Relaxed structures from a DFT study of these cases:
- N on O's site with added F near the interface of amorphous SiO2 on amorphous InGaZnO4 (model 2)
- N on O's site near the interface of amorphous SiO2 on amorphous InGaZnO4 (model 2)

They can include metastable forms and reference structures, such as a clean host or a free molecule. Learned potentials proposed many of the starting structures, and made any amorphous part.

A periodic cell (FGa20In20NO149Si35Zn20, charge +3, net moment 1 μB), relaxed in r2SCAN:
246
Lattice="11 0 0 0 11 0 0 0 26.7144" pbc="T T T"
In 8.5 5.846 0.123
O 3.577 8.991 0.141
Zn 9.067 1.164 0.192
O 7.048 1.475 0.188
Zn 10.798 3.517 0.524
O 7.317 3.971 0.5
O 6.698 6.888 0.616
O 6.809 9.484 0.814
Zn 5.918 0.169 0.921
O 9.819 10.537 0.964
Ga 2.607 10.447 1.068
Zn 2.674 7.487 1.173
O 9.77 7.773 1.201
Zn 2.401 2.465 1.643
O 3.928 6.137 1.632
O 4.262 0.038 1.788
O 9.649 2.428 1.825
O 1.493 9.124 1.808
O 1.096 4.003 1.956
O 9.117 5.321 2.145
In 8.485 9.19 2.143
O 1.671 0.769 2.171
Zn 10.609 0.65 2.402
In 5.744 6.539 2.431
Zn 10.662 6.572 2.411
In 7.912 3.415 2.524
O 1.494 6.78 2.95
O 3.46 3.155 3.052
In 2.812 5.129 3.091
O 7.465 7.617 3.218
O 6.701 1.948 3.417
Ga 4.611 10.248 3.443
O 8.974 10.799 3.42
O 6.708 4.926 3.453
In 10.947 3.491 3.604
Ga 1.706 8.53 3.588
O 3.596 8.731 3.753
O 6.399 10.173 3.766
Zn 4.894 2.301 3.97
Ga 8.404 6.002 3.982
O 0.153 1.51 4.144
Zn 2 0.892 4.262
O 4.499 6.148 4.334
O 9.145 4.043 4.428
O 10.084 6.76 4.384
Ga 7.437 0.608 4.494
O 3.92 0.539 4.58
O 0.915 9.924 4.671
Zn 6.931 8.546 4.925
O 1.533 4.547 4.974
Zn 10.086 10.907 5.055
Ga 5.821 5.017 5.168
Ga 3.902 7.585 5.388
O 4.625 3.541 5.544
O 7.187 6.518 5.524
O 1.946 7.691 5.559
O 8.794 1.276 5.708
O 8.334 9.641 5.815
In 0.339 6.139 5.924
Ga 2.817 3.552 5.984
O 5.198 8.863 6.006
O 2.211 1.804 6.14
O 6.302 0.973 6.263
Ga 1.489 9.363 6.324
In 9.038 3.255 6.423
O 7.012 4.205 6.42
In 4.561 10.924 6.555
F 0.128 0.04 6.945
O 9.579 5.319 7.028
O 4.26 6.53 6.971
Ga 7.772 5.819 7.212
N 10.306 8.114 7.216
Zn 6.101 2.726 7.284
O 2.837 9.95 7.298
Zn 7.946 0.58 7.403
Ga 8.459 8.901 7.435
Ga 0.951 1.666 7.469
O 10.846 3.084 7.557
Zn 5.551 7.776 7.69
O 2.854 3.986 7.777
O 0.293 8.662 7.796
O 1.297 6.174 7.964
O 7.491 7.523 8.03
O 8.041 2.369 8.192
Ga 3.11 5.792 8.202
O 4.462 0.675 8.603
Zn 10.997 4.739 8.573
O 8.295 10.174 8.73
Zn 3.368 2.465 8.873
O 5.406 3.113 9.022
O 7.258 5.23 8.991
O 1.677 1.317 9.101
O 5.254 8.864 9.178
In 3.449 9.873 9.302
O 10.296 6.339 9.56
Ga 0.681 7.526 9.62
O 4.188 5.837 9.737
O 2.485 7.869 9.773
Ga 8.58 2.527 9.932
Ga 5.674 4.711 9.874
O 9.982 1.332 10.041
Ga 8.617 5.787 10.102
Zn 9.596 10.459 10.184
In 5.299 1.42 10.477
Ga 0.664 1.923 10.533
In 6.757 8.868 10.559
O 10.969 9.034 10.609
O 9.174 4.117 10.684
O 3.646 2.644 10.832
O 0.983 3.748 10.813
O 7.296 1.965 11.163
Ga 3.672 7.104 11.187
O 7.988 7.11 11.197
O 3.228 10.642 11.165
O 5.825 10.63 11.447
O 8.431 9.742 11.64
Ga 2.673 3.899 11.659
O 6.05 4.763 11.665
O 5.329 7.845 11.91
In 1.409 10.02 11.89
Zn 10.574 4.585 12.037
O 0.764 1.042 12.135
O 3.01 5.658 12.214
O 10.907 6.454 12.349
In 9.613 8.09 12.363
O 2.744 8.27 12.444
Zn 7.022 3.379 12.63
In 7.354 0.318 12.701
In 6.718 6.368 12.851
In 4.266 9.732 12.88
Zn 1.42 7.081 13.296
O 2.513 3.423 13.423
O 0.275 9.001 13.513
O 6.097 1.987 13.571
O 8.074 4.728 13.593
O 10.363 3.512 13.707
O 8.927 0.738 13.87
In 0.927 2.062 13.933
O 8.213 7.515 13.888
O 2.353 10.538 13.904
O 5.622 10.602 14.209
In 3.402 5.065 14.296
O 5.231 6.199 14.402
Si 9.165 4.114 14.662
Si 1.092 9.883 14.659
Si 5.544 1.122 14.838
O 0.094 0.101 15.082
O 2.103 6.526 15.113
Si 9.445 0.012 15.191
O 4.051 1.557 15.262
O 8.905 9.509 15.294
Si 8.143 8.108 15.406
O 8.336 3.031 15.516
O 3.989 8.228 15.601
Si 5.261 7.223 15.702
O 6.557 8.149 15.738
O 1.577 2.538 15.765
O 9.822 5.117 15.765
O 1.433 8.955 15.916
O 6.514 1.268 16.128
Si 2.503 7.768 16.125
Si 3.094 2.457 16.195
O 3.838 4.013 16.189
O 9.075 0.747 16.564
Si 7.941 1.889 16.586
O 8.829 7.303 16.597
O 5.081 6.229 16.959
Si 9.374 5.884 17.134
Si 4.629 4.764 17.47
O 3.126 1.979 17.713
O 2.588 7.477 17.687
O 5.898 3.907 17.892
O 8.203 5.097 17.911
O 7.964 2.454 18.086
O 10.55 6.18 18.192
O 0.713 0.8 18.426
Si 7.379 3.874 18.56
O 3.617 4.865 18.692
Si 1.973 1.792 18.828
O 1.354 3.211 19.282
Si 2.567 7.927 19.252
O 9.835 9.786 19.263
O 2.978 9.469 19.48
Si 10.825 0.059 19.58
Si 10.838 6.566 19.752
O 1.102 7.561 19.799
O 2.849 1.103 20.003
O 3.616 7.055 20.095
O 7.375 3.935 20.162
Si 3.769 5.462 20.204
O 9.9 1.142 20.38
O 9.652 7.432 20.453
Si 2.528 10.617 20.545
O 0.105 5.172 20.552
Si 9.255 8.997 20.603
O 0.93 10.507 20.643
Si 1.229 4.005 20.686
O 5.229 5.247 20.781
O 7.661 9.059 20.956
O 2.631 4.73 21.073
Si 6.481 4.472 21.396
Si 9.365 0.588 21.813
O 0.95 2.869 21.806
O 7.741 0.549 21.916
O 9.784 9.972 21.851
O 3.158 10.51 22.002
Si 7.203 10.02 22.208
O 5.901 3.236 22.256
O 7.319 5.505 22.288
O 5.615 9.87 22.324
O 10.026 1.485 22.984
Si 4.377 10.619 23.024
Si 0.448 2.238 23.188
O 4.889 1.096 23.424
O 9.627 4.962 23.387
O 8.88 7.409 23.354
Si 8.301 5.897 23.491
Si 5.339 2.621 23.611
O 7.809 9.718 23.7
O 1.4 1.195 24.024
O 3.994 3.371 24.189
O 0.966 5.978 24.23
O 0.461 3.439 24.268
Si 8.89 8.698 24.335
O 3.849 9.931 24.388
Si 10.798 4.877 24.471
O 6.499 2.822 24.751
O 3.247 7.322 24.774
O 10.316 9.244 24.804
O 7.634 5.67 24.936
Si 2.081 6.348 25.337
Si 4.016 8.645 25.328
O 5.604 8.335 25.353
Si 1.252 1.231 25.64
Si 3.505 3.519 25.711
O 8.202 8.188 25.754
O 2.752 4.936 25.909
O 10.273 4.93 26.034
O 10.844 1.792 26.23
O 2.438 2.322 26.257
O 1.571 10.77 26.264
Si 6.418 2.93 26.362
Si 6.749 8.25 26.449
O 1.32 7.145 26.534
O 4.806 3.192 26.684
In 0.06 8.987 26.694

A periodic cell (FGa20In20NO149Si35Zn20, charge +4), relaxed in r2SCAN:
246
Lattice="11 0 0 0 11 0 0 0 26.7144" pbc="T T T"
O 6.992 1.274 0.027
In 8.395 5.643 0.065
O 3.516 8.986 0.146
O 7.328 3.748 0.524
Zn 10.736 3.434 0.649
O 6.728 6.785 0.699
O 9.607 10.409 0.795
Zn 5.836 0.032 0.86
O 6.718 9.341 0.912
Ga 2.533 10.427 1.084
Zn 2.677 7.487 1.212
O 9.777 7.737 1.314
Zn 2.385 2.47 1.637
O 3.967 6.165 1.671
O 4.186 0.019 1.783
O 1.429 9.127 1.837
O 1.085 4.013 2.026
Zn 10.504 0.55 2.068
O 9.821 2.399 2.136
O 9.11 5.233 2.075
O 1.496 0.814 2.212
In 8.456 9.118 2.201
Zn 10.754 6.423 2.285
In 5.75 6.564 2.526
In 7.971 3.34 2.576
O 1.505 6.756 2.949
O 3.499 3.163 2.991
In 2.831 5.122 3.099
O 6.685 1.898 3.334
O 7.483 7.554 3.405
Ga 4.571 10.21 3.432
O 8.994 10.753 3.427
O 6.802 4.973 3.551
Ga 1.614 8.498 3.613
In 0.076 3.314 3.728
Ga 8.538 5.925 3.809
O 3.506 8.742 3.819
O 6.359 10.087 3.761
Zn 4.893 2.296 3.93
Zn 1.985 0.758 4.131
Ga 7.406 0.552 4.417
O 9.256 4.049 4.438
O 4.427 6.181 4.403
O 10.086 6.724 4.427
O 3.863 0.55 4.502
O 0.864 9.964 4.636
Zn 10.186 0.13 4.925
O 0.517 1.697 4.997
O 1.599 4.529 4.995
Zn 6.817 8.531 5.058
Ga 5.819 5.092 5.201
O 4.69 3.586 5.501
Ga 3.782 7.628 5.464
O 8.741 1.239 5.628
O 1.761 7.707 5.572
In 0.301 6.031 5.945
Ga 2.922 3.667 6.028
O 6.678 6.639 5.98
O 8.188 9.585 6.042
O 6.226 0.943 6.102
O 5.071 8.914 6.119
O 7.07 4.158 6.336
Ga 1.298 9.378 6.337
In 8.991 3.216 6.373
In 4.406 10.988 6.504
O 2.731 1.853 6.568
F 0.101 10.967 7.021
Ga 0.955 1.686 7.126
Zn 6.047 2.684 7.051
O 3.903 6.747 7.13
O 9.411 5.386 7.191
Zn 7.803 0.47 7.29
Ga 7.589 5.746 7.342
O 2.669 9.976 7.3
O 10.798 3.046 7.451
Ga 8.27 8.835 7.625
Zn 5.463 7.695 7.73
O 2.848 4.21 7.769
O 0.264 8.566 7.889
O 0.929 6.017 8.017
O 7.986 2.271 8.113
N 10.135 8.134 8.154
Ga 2.787 5.976 8.349
O 7.348 7.509 8.407
Zn 3.244 2.476 8.541
O 4.859 0.092 8.563
Zn 10.704 4.627 8.588
O 5.159 2.807 8.744
O 6.834 5.036 8.934
O 8.155 10.169 8.902
O 1.645 1.486 8.976
O 10.063 7.463 9.204
In 3.45 9.68 9.214
O 2.43 7.683 9.6
O 4.99 8.271 9.627
Ga 8.521 2.557 9.814
Ga 5.277 4.33 9.875
O 3.915 5.608 9.886
O 9.968 1.479 10.134
O 9.312 4.345 10.248
Ga 0.755 7.668 10.235
Zn 9.582 10.604 10.212
In 5.129 1.249 10.327
Ga 0.689 2.094 10.399
Ga 7.854 5.547 10.355
In 6.855 8.849 10.502
O 1.107 3.915 10.726
O 0.12 9.376 10.73
O 3.385 10.902 10.932
O 4.221 3.133 11.013
Ga 3.977 7.212 11.032
O 7.233 2.101 11.072
O 8.13 7.115 11.247
O 6.372 4.958 11.442
O 5.931 10.614 11.414
Ga 2.817 4.201 11.546
O 8.489 9.789 11.678
Zn 10.651 4.749 11.81
O 0.165 6.726 11.765
In 1.617 10.366 11.856
O 0.907 1.307 12.056
O 5.527 7.908 12.145
O 2.903 8.515 12.072
O 3.121 5.932 12.303
In 9.709 8.268 12.43
In 7.407 0.45 12.629
Zn 6.874 3.452 12.583
In 4.458 9.765 12.836
In 6.835 6.493 13.007
Zn 1.733 7.276 13.117
O 2.531 3.617 13.288
O 10.418 3.824 13.546
O 8.038 4.776 13.534
O 0.485 8.922 13.523
O 6.138 2.045 13.563
O 9.04 0.816 13.754
In 0.947 2.329 13.83
O 2.496 10.56 13.817
O 8.517 7.447 13.96
O 5.721 10.673 14.211
In 3.424 5.134 14.339
O 5.321 6.138 14.478
Si 9.187 4.247 14.582
Si 1.234 9.93 14.617
Si 5.609 1.185 14.845
O 0.197 0.143 14.93
O 2.163 6.689 15.027
Si 9.55 0.086 15.08
O 8.98 9.585 15.176
O 4.11 1.617 15.259
O 8.488 3.048 15.38
Si 8.316 8.151 15.431
O 4.131 8.239 15.63
O 1.628 2.659 15.665
O 9.776 5.239 15.726
Si 5.375 7.2 15.748
O 6.708 8.082 15.655
O 1.633 9.123 15.934
O 6.613 1.367 16.1
Si 2.61 7.852 16.121
Si 3.12 2.504 16.177
O 3.865 4.058 16.196
O 9.184 0.804 16.461
Si 8.068 1.964 16.508
O 8.992 7.452 16.69
O 5.172 6.245 17.026
Si 9.392 5.949 17.157
Si 4.679 4.771 17.492
O 3.072 1.972 17.668
O 2.63 7.471 17.663
O 5.932 3.868 17.867
O 8.145 5.21 17.866
O 8.124 2.571 17.985
O 10.576 6.084 18.227
O 0.696 0.786 18.422
Si 7.421 3.916 18.525
O 3.644 4.842 18.692
Si 1.962 1.767 18.826
Si 2.59 7.899 19.244
O 1.362 3.186 19.304
O 9.838 9.754 19.264
O 2.994 9.44 19.471
Si 10.822 0.031 19.582
Si 10.867 6.522 19.779
O 1.123 7.527 19.769
O 2.868 1.065 19.968
O 7.401 3.907 20.125
O 3.628 7.022 20.093
Si 3.793 5.431 20.212
O 9.891 1.11 20.382
O 9.68 7.397 20.456
Si 2.54 10.589 20.535
O 0.144 5.147 20.601
Si 9.268 8.958 20.608
O 0.942 10.486 20.631
Si 1.256 3.968 20.718
O 5.267 5.222 20.75
O 7.675 9.003 20.962
O 2.67 4.68 21.085
Si 6.497 4.418 21.376
Si 9.35 0.547 21.811
O 0.969 2.825 21.832
O 9.793 9.941 21.849
O 7.729 0.491 21.918
O 3.161 10.476 21.995
O 5.87 3.184 22.213
Si 7.202 9.957 22.213
O 7.341 5.42 22.281
O 5.614 9.799 22.316
O 9.995 1.46 22.983
Si 4.382 10.555 23.019
Si 0.431 2.188 23.197
O 4.895 1.034 23.409
O 8.84 7.329 23.384
O 9.606 4.889 23.451
Si 8.264 5.812 23.532
Si 5.319 2.569 23.578
O 7.803 9.666 23.712
O 1.337 1.116 24.048
O 3.96 3.291 24.176
O 0.456 3.363 24.304
O 0.935 5.902 24.307
Si 8.855 8.615 24.358
O 3.868 9.86 24.385
Si 10.774 4.793 24.529
O 6.484 2.78 24.712
O 3.192 7.277 24.819
O 10.285 9.171 24.806
O 7.537 5.582 24.934
Si 2.061 6.274 25.4
O 5.561 8.224 25.434
Si 3.986 8.589 25.354
Si 1.168 1.196 25.658
Si 3.481 3.437 25.703
O 8.172 8.146 25.795
O 2.775 4.871 25.942
O 10.248 4.812 26.094
O 10.724 1.718 26.258
O 2.36 2.284 26.269
Si 6.392 2.784 26.324
O 1.482 10.749 26.313
Zn 8.932 0.85 26.467
Si 6.729 8.137 26.507
O 1.299 7.048 26.617
O 4.785 3.052 26.658
In 10.981 8.875 26.704

A periodic cell (FGa20In20NO149Si35Zn20, charge +3, net moment 1 μB), relaxed in r2SCAN:
246
Lattice="11 0 0 0 11 0 0 0 26.7144" pbc="T T T"
O 7.007 1.32 0.022
O 3.485 8.969 0.132
In 8.455 5.745 0.159
O 7.343 3.798 0.508
Zn 10.719 3.439 0.658
O 6.685 6.826 0.67
O 9.625 10.393 0.801
Zn 5.842 0.103 0.877
O 6.691 9.391 0.888
Ga 2.515 10.406 1.096
Zn 2.633 7.466 1.223
O 9.735 7.67 1.245
Zn 2.347 2.428 1.669
O 3.919 6.155 1.694
O 4.182 10.995 1.773
O 1.426 9.095 1.86
O 1.062 3.961 2.049
Zn 10.493 0.523 2.127
O 9.771 2.373 2.104
O 1.49 0.763 2.235
O 9.06 5.247 2.172
In 8.435 9.096 2.153
In 5.729 6.534 2.5
Zn 10.631 6.455 2.454
In 7.944 3.363 2.566
O 3.517 3.158 2.945
O 1.457 6.731 2.963
In 2.786 5.091 3.109
O 6.668 1.855 3.286
O 7.448 7.572 3.32
Ga 4.569 10.167 3.41
O 8.998 10.698 3.424
O 6.705 4.888 3.473
In 0 3.302 3.731
Ga 1.627 8.461 3.652
O 3.525 8.693 3.829
O 6.349 10.069 3.785
Zn 4.872 2.245 3.897
Ga 8.39 5.948 4.041
Zn 1.948 0.707 4.19
Ga 7.402 0.537 4.38
O 4.468 6.132 4.423
O 3.847 0.498 4.482
O 9.184 4.017 4.476
O 10.053 6.709 4.474
O 0.854 9.875 4.716
O 0.442 1.659 4.934
Zn 10.169 0.059 4.961
O 1.576 4.487 5.007
Zn 6.88 8.505 5.051
Ga 5.812 4.967 5.151
O 4.649 3.491 5.478
Ga 3.806 7.559 5.474
O 8.707 1.212 5.595
O 7.132 6.464 5.608
O 1.815 7.612 5.585
Ga 2.884 3.574 6.014
In 0.286 6.007 5.985
O 6.195 0.884 6.136
O 5.13 8.815 6.125
O 8.19 9.589 6.108
In 8.989 3.152 6.403
O 7.001 4.096 6.371
Ga 1.254 9.229 6.428
O 2.646 1.753 6.504
In 4.397 10.892 6.461
F 0.043 10.975 7.026
Zn 6.061 2.598 7.125
O 4.027 6.612 7.111
Zn 7.814 0.36 7.244
Ga 0.931 1.623 7.209
O 9.445 5.245 7.168
Ga 7.63 5.702 7.278
O 2.702 9.869 7.264
O 10.791 2.982 7.516
Ga 8.387 8.726 7.648
O 2.902 4.037 7.783
Zn 5.396 7.746 7.832
O 1.038 5.949 8.02
N 10.143 7.912 7.991
O 0.272 8.618 7.962
O 7.995 2.158 8.117
O 7.292 7.394 8.193
Ga 2.875 5.814 8.29
Zn 3.362 2.219 8.434
O 4.568 0.346 8.558
Zn 10.743 4.618 8.607
O 5.221 2.837 8.827
O 6.928 4.981 8.921
O 1.666 1.38 9.011
O 8.106 10.031 8.954
O 10.053 7.275 9.159
In 3.348 9.781 9.255
O 4.991 8.435 9.619
O 2.445 7.785 9.665
Ga 8.542 2.561 9.802
O 3.989 5.677 9.836
Ga 5.335 4.38 9.892
O 9.975 1.459 10.13
Ga 0.683 7.691 10.063
Zn 9.582 10.576 10.174
O 9.353 4.34 10.251
Ga 7.929 5.594 10.308
In 5.125 1.332 10.42
Ga 0.703 2.061 10.401
In 6.857 8.937 10.544
O 1.136 3.88 10.724
O 0.091 9.373 10.756
Ga 3.928 7.281 11.002
O 3.391 10.933 11.035
O 7.277 2.147 11.099
O 4.314 3.22 11.121
O 8.134 7.177 11.2
O 6.438 5.021 11.425
O 5.946 10.699 11.439
Ga 2.823 4.19 11.557
O 0.189 6.744 11.721
O 8.496 9.846 11.723
Zn 10.691 4.779 11.793
In 1.592 10.339 11.9
O 0.897 1.297 12.076
O 5.532 7.961 12.118
O 2.923 8.542 12.152
O 3.121 5.941 12.26
In 9.738 8.286 12.366
In 7.457 0.512 12.64
Zn 6.884 3.506 12.575
In 4.457 9.824 12.852
In 6.847 6.543 12.967
Zn 1.702 7.276 13.07
O 2.509 3.643 13.304
O 10.414 3.853 13.541
O 0.479 8.951 13.542
O 6.168 2.092 13.574
O 8.029 4.822 13.563
O 9.068 0.882 13.799
In 0.927 2.34 13.833
O 8.533 7.497 13.927
O 2.483 10.598 13.863
O 5.726 10.717 14.23
In 3.431 5.171 14.306
O 5.323 6.168 14.447
Si 9.191 4.282 14.583
Si 1.227 9.946 14.647
Si 5.623 1.231 14.847
O 0.194 0.153 14.99
O 2.16 6.704 15.01
Si 9.55 0.12 15.116
O 4.121 1.668 15.25
O 8.95 9.632 15.196
O 8.504 3.09 15.406
Si 8.316 8.181 15.401
O 6.707 8.103 15.624
O 4.128 8.256 15.624
O 1.62 2.674 15.668
O 9.792 5.27 15.726
Si 5.376 7.223 15.721
O 1.622 9.123 15.958
O 6.613 1.418 16.115
Si 2.607 7.856 16.109
Si 3.118 2.543 16.163
O 3.859 4.098 16.19
O 9.177 0.837 16.499
Si 8.07 2.006 16.526
O 8.984 7.48 16.668
O 5.184 6.27 17.006
Si 9.392 5.984 17.147
Si 4.68 4.804 17.482
O 3.082 2.016 17.66
O 2.64 7.468 17.654
O 5.934 3.907 17.873
O 8.151 5.248 17.873
O 8.121 2.611 18.007
O 10.578 6.124 18.217
O 0.707 0.815 18.407
Si 7.42 3.96 18.537
O 3.656 4.877 18.693
Si 1.971 1.798 18.812
Si 2.596 7.918 19.227
O 9.848 9.78 19.245
O 1.367 3.209 19.307
O 2.998 9.462 19.444
Si 10.831 0.058 19.565
Si 10.872 6.549 19.769
O 1.13 7.55 19.762
O 2.88 1.088 19.947
O 7.397 3.96 20.14
O 3.633 7.054 20.091
Si 3.797 5.462 20.214
O 9.901 1.137 20.363
O 9.685 7.426 20.447
Si 2.55 10.611 20.512
O 0.145 5.171 20.59
Si 9.273 8.987 20.59
O 0.952 10.511 20.611
Si 1.258 3.993 20.721
O 5.264 5.258 20.774
O 7.679 9.034 20.94
O 2.67 4.713 21.082
Si 6.482 4.433 21.401
Si 9.355 0.574 21.791
O 0.976 2.854 21.839
O 9.802 9.97 21.826
O 7.732 0.519 21.886
O 3.177 10.5 21.968
O 5.836 3.179 22.195
Si 7.207 9.986 22.197
O 5.62 9.815 22.313
O 7.305 5.402 22.358
O 9.999 1.481 22.964
Si 4.381 10.564 23.015
Si 0.433 2.205 23.201
O 4.902 1.036 23.425
O 8.799 7.349 23.377
O 9.604 4.913 23.463
Si 5.31 2.578 23.581
Si 8.257 5.826 23.582
O 7.827 9.709 23.686
O 1.335 1.127 24.049
O 3.948 3.289 24.178
O 0.442 3.372 24.311
O 0.939 5.899 24.291
Si 8.847 8.637 24.35
O 3.829 9.862 24.36
Si 10.768 4.805 24.546
O 6.486 2.817 24.695
O 3.199 7.271 24.788
O 10.296 9.148 24.789
O 7.592 5.622 25.012
Si 3.962 8.596 25.339
Si 2.065 6.278 25.381
O 5.545 8.266 25.399
Si 1.171 1.197 25.664
Si 3.481 3.44 25.712
O 8.144 8.217 25.786
O 2.772 4.876 25.935
O 10.26 4.829 26.111
O 10.732 1.725 26.26
O 2.367 2.28 26.274
Si 6.413 2.835 26.313
O 1.479 10.747 26.314
Zn 8.947 0.888 26.542
Si 6.697 8.18 26.488
O 4.799 3.073 26.648
O 1.3 7.066 26.581
In 10.978 8.854 26.694

A periodic cell (FGa20In20NO149Si35Zn20, charge +2), relaxed in r2SCAN:
246
Lattice="11 0 0 0 11 0 0 0 26.7144" pbc="T T T"
O 7.047 1.447 0.115
In 8.496 5.823 0.121
O 3.564 8.997 0.119
Zn 9.058 1.117 0.185
Zn 10.778 3.491 0.519
O 7.305 3.942 0.479
O 6.716 6.893 0.642
Zn 5.93 0.172 0.9
O 6.785 9.465 0.869
O 9.784 10.491 0.949
Ga 2.606 10.452 1.058
Zn 2.665 7.493 1.163
O 9.762 7.717 1.173
Zn 2.404 2.473 1.619
O 3.933 6.172 1.638
O 4.286 0.01 1.771
O 9.629 2.397 1.809
O 1.498 9.12 1.802
O 1.076 4 1.941
O 1.698 0.771 2.135
O 9.086 5.284 2.139
In 8.511 9.144 2.149
Zn 10.657 0.647 2.323
Zn 10.654 6.531 2.39
In 7.9 3.409 2.499
In 5.739 6.571 2.457
O 3.541 3.205 2.926
O 1.479 6.771 2.947
In 2.805 5.127 3.075
O 6.676 1.9 3.319
O 7.451 7.62 3.285
Ga 4.611 10.232 3.425
O 6.692 4.917 3.46
O 8.949 10.687 3.498
In 10.928 3.492 3.591
Ga 1.719 8.523 3.576
O 3.613 8.715 3.76
Zn 4.878 2.292 3.915
O 6.364 10.119 3.877
Ga 8.368 5.98 3.986
Zn 1.988 0.862 4.216
O 0.186 1.546 4.16
O 4.489 6.145 4.343
O 10.039 6.746 4.343
Ga 7.444 0.583 4.385
O 9.117 4.017 4.431
O 3.896 0.54 4.529
O 0.939 9.923 4.674
O 1.527 4.511 4.934
Zn 10.164 0.037 4.992
Zn 6.94 8.549 5.053
Ga 5.783 4.982 5.158
Ga 3.9 7.568 5.405
O 4.587 3.52 5.487
O 1.952 7.672 5.519
O 8.725 1.244 5.642
O 7.14 6.496 5.57
In 0.293 6.17 5.867
Ga 2.794 3.532 5.97
O 5.133 8.86 6.121
O 2.264 1.761 6.189
O 8.227 9.593 6.189
O 6.229 0.947 6.255
Ga 1.466 9.284 6.319
In 8.988 3.191 6.409
O 6.953 4.144 6.43
In 4.46 10.954 6.517
F 0.039 0.13 6.924
O 9.464 5.273 7.026
O 4.2 6.51 6.994
Ga 7.661 5.745 7.24
N 10.265 8.024 7.236
Zn 7.878 0.361 7.282
Zn 6.103 2.629 7.28
O 2.76 9.964 7.315
Ga 0.946 1.677 7.458
O 10.785 3.049 7.575
Ga 8.467 8.673 7.725
O 0.101 8.848 7.66
O 2.884 3.925 7.773
O 1.246 6.026 7.751
Zn 5.395 7.798 7.804
O 8.032 2.163 8.166
Ga 3.014 5.747 8.17
O 7.287 7.398 8.178
Zn 10.892 4.802 8.435
O 4.464 0.572 8.63
Zn 3.363 2.425 8.873
O 5.407 3.043 9.012
O 7.257 5.071 9.034
O 8.109 9.961 9.01
O 1.66 1.319 9.116
In 3.316 9.865 9.306
O 10.195 6.477 9.411
O 4.932 8.53 9.518
O 4.118 5.749 9.727
O 2.287 7.739 9.789
Ga 8.572 2.528 9.875
Ga 5.623 4.649 9.872
O 9.974 1.343 10.116
Ga 8.586 5.801 10.073
Ga 0.543 7.404 10.251
Zn 9.521 10.497 10.28
In 5.289 1.393 10.456
Ga 0.666 1.971 10.53
O 9.236 4.134 10.618
In 6.763 8.884 10.555
O 3.679 2.685 10.839
O 1.039 3.783 10.845
O 10.921 9.136 10.796
Ga 3.777 7.194 11.038
O 7.299 1.997 11.153
O 8.059 7.118 11.241
O 3.239 10.723 11.153
O 5.848 10.645 11.45
Ga 2.746 3.99 11.636
O 6.021 4.796 11.666
O 8.397 9.769 11.793
Zn 10.616 4.617 11.961
O 0.093 6.603 12.016
O 5.419 7.87 12.027
In 1.444 10.124 11.95
O 0.784 1.124 12.165
O 3.058 5.764 12.211
O 2.821 8.361 12.335
In 9.613 8.194 12.475
Zn 7.017 3.408 12.578
In 7.364 0.384 12.724
In 6.757 6.386 12.856
In 4.337 9.759 12.85
Zn 1.582 7.136 13.217
O 2.579 3.496 13.411
O 6.116 2.043 13.583
O 8.087 4.737 13.56
O 0.357 8.934 13.598
O 10.434 3.668 13.69
O 8.971 0.825 13.872
In 0.971 2.173 13.915
O 2.387 10.543 13.925
O 8.329 7.432 13.969
O 5.645 10.658 14.223
In 3.478 5.12 14.276
O 5.309 6.192 14.453
Si 9.188 4.182 14.642
Si 1.139 9.893 14.708
Si 5.562 1.179 14.846
O 0.121 0.107 15.086
O 2.142 6.584 15.074
Si 9.475 0.058 15.173
O 8.908 9.554 15.214
O 4.066 1.609 15.263
Si 8.205 8.135 15.438
O 8.427 3.059 15.503
O 4.048 8.232 15.626
O 9.794 5.218 15.744
Si 5.322 7.232 15.735
O 6.617 8.163 15.749
O 1.593 2.602 15.759
O 1.516 9.011 15.988
O 6.54 1.349 16.13
Si 2.554 7.786 16.134
Si 3.111 2.514 16.194
O 3.861 4.062 16.197
O 9.084 0.756 16.561
Si 7.987 1.936 16.576
O 8.906 7.413 16.676
O 5.144 6.253 17.004
Si 9.383 5.942 17.15
Si 4.659 4.788 17.488
O 3.135 2.01 17.702
O 2.628 7.438 17.686
O 5.915 3.909 17.905
O 8.18 5.166 17.89
O 8.027 2.519 18.068
O 10.575 6.147 18.207
O 0.73 0.813 18.405
Si 7.404 3.918 18.561
O 3.635 4.879 18.7
Si 1.988 1.801 18.82
Si 2.59 7.919 19.246
O 9.855 9.786 19.234
O 1.376 3.22 19.283
O 2.998 9.465 19.448
Si 10.841 0.061 19.556
Si 10.863 6.561 19.762
O 1.121 7.564 19.783
O 2.874 1.096 19.977
O 3.627 7.058 20.114
O 7.414 3.971 20.16
Si 3.793 5.465 20.218
O 9.917 1.148 20.346
O 9.673 7.436 20.437
Si 2.549 10.611 20.52
O 0.14 5.176 20.568
Si 9.272 9.001 20.582
O 0.952 10.504 20.608
Si 1.256 4.001 20.698
O 5.263 5.261 20.765
O 7.678 9.06 20.925
O 2.663 4.719 21.083
Si 6.503 4.478 21.405
Si 9.369 0.597 21.779
O 0.972 2.851 21.795
O 9.803 9.986 21.814
O 7.745 0.55 21.856
O 3.175 10.49 21.974
O 5.891 3.22 22.209
Si 7.217 10.021 22.181
O 7.315 5.492 22.325
O 5.629 9.861 22.287
O 10.016 1.501 22.948
Si 4.394 10.603 23.002
Si 0.445 2.234 23.18
O 8.844 7.422 23.348
O 4.897 1.085 23.386
O 9.636 4.99 23.384
Si 8.29 5.901 23.54
Si 5.338 2.614 23.578
O 7.833 9.75 23.666
O 1.383 1.177 24.003
O 3.986 3.358 24.147
O 0.459 3.438 24.246
O 0.984 5.966 24.215
Si 8.885 8.707 24.331
O 3.868 9.912 24.359
Si 10.801 4.88 24.468
O 6.503 2.821 24.703
O 3.259 7.315 24.759
O 10.328 9.224 24.771
O 7.634 5.677 24.968
Si 2.092 6.342 25.328
Si 4.022 8.638 25.322
O 5.609 8.335 25.37
Si 1.244 1.216 25.624
Si 3.503 3.503 25.677
O 8.193 8.262 25.76
O 2.772 4.929 25.887
O 10.292 4.919 26.03
O 10.833 1.772 26.207
O 2.429 2.316 26.214
O 1.57 10.758 26.243
Si 6.423 2.913 26.319
O 1.327 7.14 26.517
Si 6.752 8.254 26.474
O 4.809 3.161 26.631
In 0.026 8.977 26.681
